Relaxed surfaces of CaMg4Pd2 (P42/mnm)

Miller indices refer to the conventional cell with roughly a = 8.1 Å, c = 4.5 Å. A slab's termination, or an adsorbate's site, needn't be the most stable one. Unless it was free, the lattice is the bulk crystal's, which may come from another functional.

A (100) slab (8 Ca, 32 Mg and 16 Pd atoms), relaxed in RPBE:
56
Lattice="4.488 0 0 0 16.6674 0 0 0 31.6874" pbc="T T F"
Ca 0 0.055 7.998
Mg 2.244 5.256 8.321
Mg 2.244 13.657 8.361
Mg 0 3.368 8.837
Mg 0 11.727 8.772
Pd 2.244 1.836 9.397
Pd 2.244 10.483 9.602
Pd 0 5.959 9.712
Pd 0 14.338 9.728
Mg 2.244 7.697 10.015
Mg 2.244 15.881 10.376
Mg 0 9.75 10.94
Mg 0 1.453 11.057
Ca 2.244 4.209 11.656
Ca 2.244 12.487 11.75
Mg 0 6.928 12.287
Mg 0 15.275 12.4
Mg 2.244 9.046 12.965
Mg 2.244 0.71 13.117
Pd 0 10.592 13.591
Pd 0 2.244 13.664
Pd 2.244 6.431 13.908
Pd 2.244 14.757 13.948
Mg 0 4.898 14.451
Mg 0 13.23 14.492
Mg 2.244 2.794 15.148
Mg 2.244 11.108 15.104
Ca 0 8.325 15.781
Ca 0 0.008 15.906
Mg 2.244 5.54 16.54
Mg 2.244 13.893 16.583
Mg 0 3.436 17.237
Mg 0 11.771 17.196
Pd 2.244 10.244 17.74
Pd 2.244 1.903 17.779
Pd 0 6.09 18.023
Pd 0 14.409 18.096
Mg 2.244 7.624 18.571
Mg 2.244 15.955 18.722
Mg 0 9.726 19.287
Mg 0 1.405 19.4
Ca 2.244 12.514 19.938
Ca 2.244 4.125 20.031
Mg 0 6.88 20.631
Mg 0 15.251 20.748
Mg 2.244 9.121 21.311
Mg 2.244 0.636 21.673
Pd 0 2.375 21.976
Pd 0 10.663 21.96
Pd 2.244 14.518 22.085
Pd 2.244 6.498 22.291
Mg 0 4.965 22.851
Mg 0 13.274 22.915
Mg 2.244 11.344 23.326
Mg 2.244 3.077 23.366
Ca 0 8.279 23.69

A (100) slab with H added as an adsorbate (16 Ca, 1 H, 64 Mg and 32 Pd atoms), relaxed in RPBE with the first 58 atoms held:
113
Lattice="8.9759 0 0 0 16.6674 0 0 0 31.6874" pbc="T T F"
Ca 0 0.055 6.748
Ca 4.488 0.055 6.748
Mg 2.244 5.256 7.071
Mg 6.732 5.256 7.071
Mg 2.244 13.657 7.111
Mg 6.732 13.657 7.111
Mg 0 11.727 7.522
Mg 4.488 11.727 7.522
Mg 0 3.368 7.587
Mg 4.488 3.368 7.587
Pd 2.244 1.836 8.147
Pd 6.732 1.836 8.147
Pd 2.244 10.483 8.352
Pd 6.732 10.483 8.352
Pd 0 5.959 8.462
Pd 4.488 5.959 8.462
Pd 0 14.338 8.478
Pd 4.488 14.338 8.478
Mg 2.244 7.697 8.765
Mg 6.732 7.697 8.765
Mg 2.244 15.881 9.126
Mg 6.732 15.881 9.126
Mg 0 9.75 9.69
Mg 4.488 9.75 9.69
Mg 0 1.453 9.807
Mg 4.488 1.453 9.807
Ca 2.244 4.209 10.406
Ca 6.732 4.209 10.406
Ca 2.244 12.487 10.5
Ca 6.732 12.487 10.5
Mg 0 6.928 11.037
Mg 4.488 6.928 11.037
Mg 0 15.275 11.15
Mg 4.488 15.275 11.15
Mg 2.244 9.046 11.715
Mg 6.732 9.046 11.715
Mg 2.244 0.71 11.867
Mg 6.732 0.71 11.867
Pd 0 10.592 12.341
Pd 4.488 10.592 12.341
Pd 0 2.244 12.414
Pd 4.488 2.244 12.414
Pd 2.244 6.431 12.658
Pd 6.732 6.431 12.658
Pd 2.244 14.757 12.698
Pd 6.732 14.757 12.698
Mg 0 4.898 13.201
Mg 4.488 4.898 13.201
Mg 0 13.23 13.242
Mg 4.488 13.23 13.242
Mg 2.244 2.794 13.898
Mg 6.732 2.794 13.898
Mg 2.244 11.108 13.854
Mg 6.732 11.108 13.854
Ca 0 8.325 14.531
Ca 4.488 8.325 14.531
Ca 0 0.008 14.656
Ca 4.488 0.008 14.656
Mg 6.732 5.521 15.289
Mg 2.244 5.565 15.278
Mg 2.244 13.927 15.329
Mg 6.732 13.869 15.322
Mg 0.038 11.759 15.936
Mg 4.45 11.76 15.936
Mg 0.03 3.426 15.97
Mg 4.458 3.426 15.97
Pd 6.732 10.271 16.425
Pd 6.732 1.947 16.493
Pd 2.244 1.836 16.552
Pd 2.244 10.177 16.556
Pd 4.502 6.078 16.776
Pd 8.962 6.079 16.776
Pd 4.51 14.395 16.841
Pd 8.953 14.395 16.84
Mg 6.732 7.661 17.264
Mg 2.244 7.551 17.404
Mg 6.732 16.013 17.355
Mg 2.244 15.878 17.577
Mg 4.567 9.714 18.015
Mg 8.897 9.714 18.015
Mg 4.534 1.411 18.131
Mg 8.93 1.411 18.131
Ca 6.732 12.534 18.634
Ca 2.244 4.126 18.729
Ca 6.732 4.164 18.71
Ca 2.244 12.492 18.657
Mg 4.62 6.911 19.377
Mg 8.844 6.911 19.377
Mg 4.661 15.257 19.488
Mg 8.803 15.256 19.488
Mg 2.244 9.245 19.844
Mg 2.244 0.77 20.216
Mg 6.732 9.084 20.224
Mg 6.732 0.69 20.525
Pd 2.244 14.765 20.493
Pd 4.489 2.418 20.706
Pd 8.975 2.419 20.706
Pd 2.244 6.633 20.724
Pd 0.006 10.673 20.68
Pd 4.482 10.673 20.681
Pd 6.732 14.326 21
Pd 6.732 6.353 21.162
Mg 0.211 4.997 21.575
Mg 4.277 4.997 21.575
Mg 0.281 13.248 21.605
Mg 4.208 13.248 21.605
Mg 6.732 3.389 21.998
Mg 6.732 11.581 21.96
Mg 2.244 2.861 22.218
Mg 2.244 10.966 22.287
Ca 0.245 8.31 22.463
Ca 4.244 8.31 22.463
H 2.245 9.285 23.414

A (100) slab with H added as an adsorbate (16 Ca, 1 H, 64 Mg and 32 Pd atoms), relaxed in RPBE with the first 58 atoms held:
113
Lattice="8.9759 0 0 0 16.6674 0 0 0 31.6874" pbc="T T F"
Ca 0 0.055 6.748
Ca 4.488 0.055 6.748
Mg 2.244 5.256 7.071
Mg 6.732 5.256 7.071
Mg 2.244 13.657 7.111
Mg 6.732 13.657 7.111
Mg 0 11.727 7.522
Mg 4.488 11.727 7.522
Mg 0 3.368 7.587
Mg 4.488 3.368 7.587
Pd 2.244 1.836 8.147
Pd 6.732 1.836 8.147
Pd 2.244 10.483 8.352
Pd 6.732 10.483 8.352
Pd 0 5.959 8.462
Pd 4.488 5.959 8.462
Pd 0 14.338 8.478
Pd 4.488 14.338 8.478
Mg 2.244 7.697 8.765
Mg 6.732 7.697 8.765
Mg 2.244 15.881 9.126
Mg 6.732 15.881 9.126
Mg 0 9.75 9.69
Mg 4.488 9.75 9.69
Mg 0 1.453 9.807
Mg 4.488 1.453 9.807
Ca 2.244 4.209 10.406
Ca 6.732 4.209 10.406
Ca 2.244 12.487 10.5
Ca 6.732 12.487 10.5
Mg 0 6.928 11.037
Mg 4.488 6.928 11.037
Mg 0 15.275 11.15
Mg 4.488 15.275 11.15
Mg 2.244 9.046 11.715
Mg 6.732 9.046 11.715
Mg 2.244 0.71 11.867
Mg 6.732 0.71 11.867
Pd 0 10.592 12.341
Pd 4.488 10.592 12.341
Pd 0 2.244 12.414
Pd 4.488 2.244 12.414
Pd 2.244 6.431 12.658
Pd 6.732 6.431 12.658
Pd 2.244 14.757 12.698
Pd 6.732 14.757 12.698
Mg 0 4.898 13.201
Mg 4.488 4.898 13.201
Mg 0 13.23 13.242
Mg 4.488 13.23 13.242
Mg 2.244 2.794 13.898
Mg 6.732 2.794 13.898
Mg 2.244 11.108 13.854
Mg 6.732 11.108 13.854
Ca 0 8.325 14.531
Ca 4.488 8.325 14.531
Ca 0 0.008 14.656
Ca 4.488 0.008 14.656
Mg 2.244 5.518 15.286
Mg 6.732 5.575 15.275
Mg 2.244 13.868 15.319
Mg 6.732 13.915 15.323
Mg 4.513 11.744 15.929
Mg 8.951 11.744 15.929
Mg 4.521 3.431 15.967
Mg 8.943 3.431 15.967
Pd 6.732 1.829 16.536
Pd 2.244 1.948 16.496
Pd 6.732 10.158 16.493
Pd 2.244 10.266 16.476
Pd 0.014 6.082 16.761
Pd 4.474 6.082 16.761
Pd 0.02 14.382 16.826
Pd 4.468 14.382 16.826
Mg 2.244 7.658 17.256
Mg 6.732 7.538 17.445
Mg 2.244 16.009 17.355
Mg 6.732 15.87 17.561
Mg 0.018 9.702 18.026
Mg 4.47 9.702 18.026
Mg 0.033 1.413 18.124
Mg 4.455 1.413 18.124
Ca 2.244 12.531 18.638
Ca 6.732 12.461 18.636
Ca 6.732 4.12 18.738
Ca 2.244 4.164 18.699
Mg 0.139 6.887 19.381
Mg 4.349 6.887 19.381
Mg 0.152 15.264 19.46
Mg 4.336 15.264 19.46
Mg 6.732 9.165 19.998
Mg 2.244 9.141 20.079
Mg 6.732 0.711 20.242
Mg 2.244 0.668 20.479
Pd 6.732 14.695 20.496
Pd 4.495 2.376 20.706
Pd 8.969 2.376 20.706
Pd 4.492 10.656 20.713
Pd 8.972 10.656 20.713
Pd 6.732 6.591 20.803
Pd 2.244 14.371 20.967
Pd 2.244 6.431 21.313
Mg 4.676 4.951 21.543
Mg 8.788 4.951 21.543
Mg 4.708 13.273 21.587
Mg 8.756 13.273 21.587
Mg 2.244 3.321 21.972
Mg 2.244 11.585 21.956
Mg 6.732 2.849 22.209
Mg 6.732 11.092 22.221
Ca 0.022 8.257 22.454
Ca 4.466 8.257 22.454
H 2.244 7.329 22.838

A (100) slab with CO added as an adsorbate (1 C, 16 Ca, 64 Mg, 1 O and 32 Pd atoms), relaxed in RPBE with the first 58 atoms held:
114
Lattice="8.9759 0 0 0 16.6674 0 0 0 31.6874" pbc="T T F"
Ca 0 0.055 6.748
Ca 4.488 0.055 6.748
Mg 2.244 5.256 7.071
Mg 6.732 5.256 7.071
Mg 2.244 13.657 7.111
Mg 6.732 13.657 7.111
Mg 0 11.727 7.522
Mg 4.488 11.727 7.522
Mg 0 3.368 7.587
Mg 4.488 3.368 7.587
Pd 2.244 1.836 8.147
Pd 6.732 1.836 8.147
Pd 2.244 10.483 8.352
Pd 6.732 10.483 8.352
Pd 0 5.959 8.462
Pd 4.488 5.959 8.462
Pd 0 14.338 8.478
Pd 4.488 14.338 8.478
Mg 2.244 7.697 8.765
Mg 6.732 7.697 8.765
Mg 2.244 15.881 9.126
Mg 6.732 15.881 9.126
Mg 0 9.75 9.69
Mg 4.488 9.75 9.69
Mg 0 1.453 9.807
Mg 4.488 1.453 9.807
Ca 2.244 4.209 10.406
Ca 6.732 4.209 10.406
Ca 2.244 12.487 10.5
Ca 6.732 12.487 10.5
Mg 0 6.928 11.037
Mg 4.488 6.928 11.037
Mg 0 15.275 11.15
Mg 4.488 15.275 11.15
Mg 2.244 9.046 11.715
Mg 6.732 9.046 11.715
Mg 2.244 0.71 11.867
Mg 6.732 0.71 11.867
Pd 0 10.592 12.341
Pd 4.488 10.592 12.341
Pd 0 2.244 12.414
Pd 4.488 2.244 12.414
Pd 2.244 6.431 12.658
Pd 6.732 6.431 12.658
Pd 2.244 14.757 12.698
Pd 6.732 14.757 12.698
Mg 0 4.898 13.201
Mg 4.488 4.898 13.201
Mg 0 13.23 13.242
Mg 4.488 13.23 13.242
Mg 2.244 2.794 13.898
Mg 6.732 2.794 13.898
Mg 2.244 11.108 13.854
Mg 6.732 11.108 13.854
Ca 0 8.325 14.531
Ca 4.488 8.325 14.531
Ca 0 0.008 14.656
Ca 4.488 0.008 14.656
Mg 2.248 5.543 15.275
Mg 6.725 5.561 15.301
Mg 2.243 13.894 15.331
Mg 6.734 13.885 15.301
Mg 4.507 11.742 15.931
Mg 8.961 11.739 15.925
Mg 0.002 3.429 15.963
Mg 4.484 3.426 15.962
Pd 2.241 1.86 16.514
Pd 6.731 1.901 16.497
Pd 2.246 10.244 16.459
Pd 6.734 10.176 16.513
Pd 0.017 6.075 16.774
Pd 4.463 6.065 16.809
Pd 4.499 14.383 16.808
Pd 8.965 14.376 16.815
Mg 2.247 7.65 17.269
Mg 6.735 15.972 17.371
Mg 6.725 7.549 17.463
Mg 2.242 15.904 17.544
Mg 0.034 9.705 18.032
Mg 4.464 9.708 18.033
Mg 4.489 1.392 18.111
Mg 8.974 1.404 18.119
Ca 6.74 12.537 18.605
Ca 2.26 4.135 18.661
Ca 6.72 4.101 18.749
Ca 2.244 12.476 18.676
Mg 0.106 6.887 19.379
Mg 4.36 6.903 19.427
Mg 4.577 15.233 19.433
Mg 8.893 15.253 19.444
Mg 6.744 9.262 19.994
Mg 2.264 9.087 20.106
Mg 6.722 0.573 20.333
Mg 2.249 0.748 20.391
Pd 2.25 14.684 20.612
Pd 4.519 2.381 20.682
Pd 8.933 2.354 20.701
Pd 0.039 10.713 20.691
Pd 4.478 10.724 20.692
Pd 6.74 6.657 20.794
Pd 6.737 14.399 20.888
Pd 2.253 6.374 21.372
Mg 8.706 4.927 21.552
Mg 4.745 4.95 21.559
Mg 0.157 13.332 21.638
Mg 4.346 13.334 21.648
Mg 2.24 3.375 21.913
Mg 6.746 11.559 21.97
Mg 2.253 11.251 22.129
Mg 6.719 2.769 22.233
Ca 8.879 8.308 22.446
Ca 4.69 8.348 22.485
C 2.199 7.252 23.182
O 3.059 7.453 24.029

A (100) slab with CO added as an adsorbate (1 C, 16 Ca, 64 Mg, 1 O and 32 Pd atoms), relaxed in RPBE with the first 58 atoms held:
114
Lattice="8.9759 0 0 0 16.6674 0 0 0 31.6874" pbc="T T F"
Ca 0 0.055 6.748
Ca 4.488 0.055 6.748
Mg 2.244 5.256 7.071
Mg 6.732 5.256 7.071
Mg 2.244 13.657 7.111
Mg 6.732 13.657 7.111
Mg 0 11.727 7.522
Mg 4.488 11.727 7.522
Mg 0 3.368 7.587
Mg 4.488 3.368 7.587
Pd 2.244 1.836 8.147
Pd 6.732 1.836 8.147
Pd 2.244 10.483 8.352
Pd 6.732 10.483 8.352
Pd 0 5.959 8.462
Pd 4.488 5.959 8.462
Pd 0 14.338 8.478
Pd 4.488 14.338 8.478
Mg 2.244 7.697 8.765
Mg 6.732 7.697 8.765
Mg 2.244 15.881 9.126
Mg 6.732 15.881 9.126
Mg 0 9.75 9.69
Mg 4.488 9.75 9.69
Mg 0 1.453 9.807
Mg 4.488 1.453 9.807
Ca 2.244 4.209 10.406
Ca 6.732 4.209 10.406
Ca 2.244 12.487 10.5
Ca 6.732 12.487 10.5
Mg 0 6.928 11.037
Mg 4.488 6.928 11.037
Mg 0 15.275 11.15
Mg 4.488 15.275 11.15
Mg 2.244 9.046 11.715
Mg 6.732 9.046 11.715
Mg 2.244 0.71 11.867
Mg 6.732 0.71 11.867
Pd 0 10.592 12.341
Pd 4.488 10.592 12.341
Pd 0 2.244 12.414
Pd 4.488 2.244 12.414
Pd 2.244 6.431 12.658
Pd 6.732 6.431 12.658
Pd 2.244 14.757 12.698
Pd 6.732 14.757 12.698
Mg 0 4.898 13.201
Mg 4.488 4.898 13.201
Mg 0 13.23 13.242
Mg 4.488 13.23 13.242
Mg 2.244 2.794 13.898
Mg 6.732 2.794 13.898
Mg 2.244 11.108 13.854
Mg 6.732 11.108 13.854
Ca 0 8.325 14.531
Ca 4.488 8.325 14.531
Ca 0 0.008 14.656
Ca 4.488 0.008 14.656
Mg 6.732 5.534 15.262
Mg 2.244 5.566 15.283
Mg 2.244 13.893 15.307
Mg 6.732 13.896 15.351
Mg 4.503 3.415 15.947
Mg 8.961 3.415 15.947
Mg 0.026 11.758 15.946
Mg 4.462 11.758 15.946
Pd 6.732 10.268 16.44
Pd 6.732 1.826 16.505
Pd 2.244 1.916 16.498
Pd 2.244 10.191 16.593
Pd 4.508 6.071 16.742
Pd 8.956 6.071 16.742
Pd 0.017 14.4 16.836
Pd 4.471 14.4 16.836
Mg 6.732 7.668 17.223
Mg 2.244 15.999 17.35
Mg 2.244 7.548 17.478
Mg 6.732 15.888 17.613
Mg 4.499 1.404 18.12
Mg 8.965 1.404 18.12
Mg 4.57 9.724 18.064
Mg 8.894 9.724 18.064
Ca 6.732 4.109 18.643
Ca 2.244 12.599 18.611
Ca 2.244 4.077 18.688
Ca 6.732 12.473 18.706
Mg 4.705 6.813 19.353
Mg 8.759 6.813 19.353
Mg 0.142 15.267 19.467
Mg 4.346 15.267 19.467
Mg 2.244 9.396 19.908
Mg 6.732 9.002 20.198
Mg 2.244 0.676 20.263
Mg 6.732 0.87 20.417
Pd 2.244 6.755 20.429
Pd 6.732 14.798 20.525
Pd 0.053 2.523 20.676
Pd 4.435 2.523 20.676
Pd 4.53 10.688 20.752
Pd 8.934 10.688 20.752
Pd 2.244 14.397 20.971
Pd 6.732 6.289 21.186
Mg 4.742 13.311 21.622
Mg 8.722 13.311 21.622
Mg 0.395 5.036 21.712
Mg 4.093 5.036 21.712
Mg 6.732 3.568 21.909
Mg 2.244 11.66 21.935
Mg 2.244 2.705 22.304
Mg 6.732 11.073 22.294
C 2.244 6.387 22.495
Ca 0.228 8.242 22.494
Ca 4.26 8.242 22.494
O 2.244 7.397 23.361

A (100) slab with CO added as an adsorbate (1 C, 16 Ca, 64 Mg, 1 O and 32 Pd atoms), relaxed in RPBE with the first 58 atoms held:
114
Lattice="8.9759 0 0 0 16.6674 0 0 0 31.6874" pbc="T T F"
Ca 0 0.055 6.748
Ca 4.488 0.055 6.748
Mg 2.244 5.256 7.071
Mg 6.732 5.256 7.071
Mg 2.244 13.657 7.111
Mg 6.732 13.657 7.111
Mg 0 11.727 7.522
Mg 4.488 11.727 7.522
Mg 0 3.368 7.587
Mg 4.488 3.368 7.587
Pd 2.244 1.836 8.147
Pd 6.732 1.836 8.147
Pd 2.244 10.483 8.352
Pd 6.732 10.483 8.352
Pd 0 5.959 8.462
Pd 4.488 5.959 8.462
Pd 0 14.338 8.478
Pd 4.488 14.338 8.478
Mg 2.244 7.697 8.765
Mg 6.732 7.697 8.765
Mg 2.244 15.881 9.126
Mg 6.732 15.881 9.126
Mg 0 9.75 9.69
Mg 4.488 9.75 9.69
Mg 0 1.453 9.807
Mg 4.488 1.453 9.807
Ca 2.244 4.209 10.406
Ca 6.732 4.209 10.406
Ca 2.244 12.487 10.5
Ca 6.732 12.487 10.5
Mg 0 6.928 11.037
Mg 4.488 6.928 11.037
Mg 0 15.275 11.15
Mg 4.488 15.275 11.15
Mg 2.244 9.046 11.715
Mg 6.732 9.046 11.715
Mg 2.244 0.71 11.867
Mg 6.732 0.71 11.867
Pd 0 10.592 12.341
Pd 4.488 10.592 12.341
Pd 0 2.244 12.414
Pd 4.488 2.244 12.414
Pd 2.244 6.431 12.658
Pd 6.732 6.431 12.658
Pd 2.244 14.757 12.698
Pd 6.732 14.757 12.698
Mg 0 4.898 13.201
Mg 4.488 4.898 13.201
Mg 0 13.23 13.242
Mg 4.488 13.23 13.242
Mg 2.244 2.794 13.898
Mg 6.732 2.794 13.898
Mg 2.244 11.108 13.854
Mg 6.732 11.108 13.854
Ca 0 8.325 14.531
Ca 4.488 8.325 14.531
Ca 0 0.008 14.656
Ca 4.488 0.008 14.656
Mg 2.244 5.537 15.273
Mg 6.732 5.57 15.301
Mg 2.244 13.894 15.333
Mg 6.732 13.886 15.297
Mg 4.509 11.735 15.928
Mg 8.955 11.735 15.928
Mg 0.003 3.433 15.965
Mg 4.485 3.433 15.965
Pd 2.244 1.861 16.519
Pd 6.732 1.907 16.492
Pd 2.244 10.244 16.459
Pd 6.732 10.159 16.524
Pd 0.023 6.076 16.783
Pd 4.465 6.076 16.783
Pd 4.502 14.375 16.811
Pd 8.962 14.375 16.811
Mg 2.244 7.656 17.242
Mg 6.732 15.984 17.354
Mg 6.732 7.516 17.525
Mg 2.244 15.896 17.565
Mg 0.027 9.693 18.029
Mg 4.461 9.693 18.029
Mg 4.491 1.404 18.117
Mg 8.973 1.404 18.117
Ca 6.732 12.546 18.595
Ca 2.244 4.147 18.661
Ca 2.244 12.472 18.675
Ca 6.732 4.094 18.76
Mg 0.184 6.866 19.405
Mg 4.304 6.866 19.405
Mg 4.603 15.244 19.433
Mg 8.861 15.244 19.433
Mg 6.732 9.307 19.976
Mg 2.244 9.108 20.081
Mg 6.732 0.594 20.326
Mg 2.244 0.783 20.378
Pd 2.244 14.733 20.546
Pd 4.528 2.401 20.686
Pd 8.936 2.401 20.686
Pd 6.732 6.702 20.738
Pd 0.032 10.739 20.693
Pd 4.456 10.739 20.693
Pd 6.732 14.386 20.913
Pd 2.244 6.391 21.525
Mg 4.774 4.973 21.577
Mg 8.69 4.973 21.577
Mg 0.2 13.348 21.641
Mg 4.288 13.348 21.641
Mg 2.244 3.407 21.892
Mg 6.732 11.613 21.953
Mg 6.732 2.782 22.232
Mg 2.244 11.189 22.19
Ca 4.626 8.361 22.403
Ca 8.837 8.361 22.403
C 2.244 6.675 23.438
O 2.244 6.637 24.621

A (100) slab (16 Ca, 64 Mg and 32 Pd atoms), relaxed in RPBE with the first 58 atoms held:
112
Lattice="8.9759 0 0 0 16.6674 0 0 0 31.6874" pbc="T T F"
Ca 0 0.055 6.748
Ca 4.488 0.055 6.748
Mg 2.244 5.256 7.071
Mg 6.732 5.256 7.071
Mg 2.244 13.657 7.111
Mg 6.732 13.657 7.111
Mg 0 11.727 7.522
Mg 4.488 11.727 7.522
Mg 0 3.368 7.587
Mg 4.488 3.368 7.587
Pd 2.244 1.836 8.147
Pd 6.732 1.836 8.147
Pd 2.244 10.483 8.352
Pd 6.732 10.483 8.352
Pd 0 5.959 8.462
Pd 4.488 5.959 8.462
Pd 0 14.338 8.478
Pd 4.488 14.338 8.478
Mg 2.244 7.697 8.765
Mg 6.732 7.697 8.765
Mg 2.244 15.881 9.126
Mg 6.732 15.881 9.126
Mg 0 9.75 9.69
Mg 4.488 9.75 9.69
Mg 0 1.453 9.807
Mg 4.488 1.453 9.807
Ca 2.244 4.209 10.406
Ca 6.732 4.209 10.406
Ca 2.244 12.487 10.5
Ca 6.732 12.487 10.5
Mg 0 6.928 11.037
Mg 4.488 6.928 11.037
Mg 0 15.275 11.15
Mg 4.488 15.275 11.15
Mg 2.244 9.046 11.715
Mg 6.732 9.046 11.715
Mg 2.244 0.71 11.867
Mg 6.732 0.71 11.867
Pd 0 10.592 12.341
Pd 4.488 10.592 12.341
Pd 0 2.244 12.414
Pd 4.488 2.244 12.414
Pd 2.244 6.431 12.658
Pd 6.732 6.431 12.658
Pd 2.244 14.757 12.698
Pd 6.732 14.757 12.698
Mg 0 4.898 13.201
Mg 4.488 4.898 13.201
Mg 0 13.23 13.242
Mg 4.488 13.23 13.242
Mg 2.244 2.794 13.898
Mg 6.732 2.794 13.898
Mg 2.244 11.108 13.854
Mg 6.732 11.108 13.854
Ca 0 8.325 14.531
Ca 4.488 8.325 14.531
Ca 0 0.008 14.656
Ca 4.488 0.008 14.656
Mg 2.244 5.546 15.269
Mg 6.732 5.545 15.295
Mg 2.244 13.906 15.338
Mg 6.732 13.882 15.312
Mg 4.494 11.751 15.933
Mg 8.971 11.751 15.933
Mg 0.015 3.428 15.97
Mg 4.474 3.428 15.97
Pd 2.244 1.848 16.525
Pd 6.733 1.93 16.511
Pd 2.245 10.235 16.464
Pd 6.732 10.211 16.506
Pd 0.01 6.082 16.76
Pd 4.479 6.082 16.761
Pd 4.504 14.387 16.828
Pd 8.961 14.387 16.829
Mg 2.245 7.636 17.277
Mg 6.733 7.591 17.394
Mg 6.733 15.994 17.362
Mg 2.244 15.887 17.588
Mg 0.014 9.709 18.029
Mg 4.476 9.71 18.029
Mg 4.491 1.401 18.125
Mg 8.974 1.402 18.126
Ca 6.734 12.533 18.62
Ca 2.246 4.154 18.697
Ca 2.244 12.458 18.681
Ca 6.732 4.116 18.768
Mg 0.063 6.881 19.365
Mg 4.427 6.881 19.365
Mg 4.621 15.241 19.459
Mg 8.845 15.245 19.461
Mg 2.245 9.06 20.048
Mg 6.732 9.222 20.03
Mg 6.731 0.615 20.351
Mg 2.246 0.768 20.385
Pd 2.245 14.72 20.543
Pd 4.516 2.409 20.695
Pd 8.95 2.406 20.697
Pd 0.029 10.673 20.706
Pd 4.46 10.674 20.706
Pd 6.733 6.633 20.889
Pd 6.733 14.357 20.956
Pd 2.245 6.368 21.104
Mg 4.672 4.978 21.592
Mg 8.794 4.976 21.59
Mg 0.216 13.288 21.623
Mg 4.273 13.289 21.624
Mg 6.732 11.581 21.949
Mg 2.245 3.34 21.987
Mg 6.733 2.863 22.207
Mg 2.245 11.099 22.21
Ca 4.51 8.271 22.416
Ca 8.955 8.267 22.415
